Relaxed crystal structures

Sc3Ga5O12 (P-1), relaxed in r2SCAN:
{"group": "P-1", "cell": {"a": 7.81, "b": 7.887, "c": 8.617, "alpha": 71.81, "beta": 75.52, "gamma": 66.64}, "sites": [["Sc", "2i", 0.0231, 0.2905, 0.2877], ["Ga", "2i", 0.0938, 0.0904, 0.7016], ["Ga", "2i", 0.1697, 0.6589, 0.0453], ["Sc", "2i", 0.2312, 0.4613, 0.4598], ["Sc", "2i", 0.2729, 0.04, 0.0363], ["Ga", "2i", 0.3431, 0.8484, 0.4536], ["Ga", "2i", 0.4146, 0.4111, 0.7991], ["Ga", "2i", 0.476, 0.2109, 0.2106], ["O", "2i", 0.0385, 0.3074, 0.5302], ["O", "2i", 0.0382, 0.2748, 0.0528], ["O", "2i", 0.1163, 0.8608, 0.1376], ["O", "2i", 0.1306, 0.8917, 0.6122], ["O", "2i", 0.2092, 0.4714, 0.6991], ["O", "2i", 0.2225, 0.44, 0.2149], ["O", "2i", 0.303, 0.0183, 0.8002], ["O", "2i", 0.297, 0.0608, 0.2773], ["O", "2i", 0.3764, 0.6182, 0.8801], ["O", "2i", 0.3832, 0.6453, 0.3661], ["O", "2i", 0.4586, 0.2215, 0.4358], ["O", "2i", 0.4616, 0.1995, 0.9768]]}
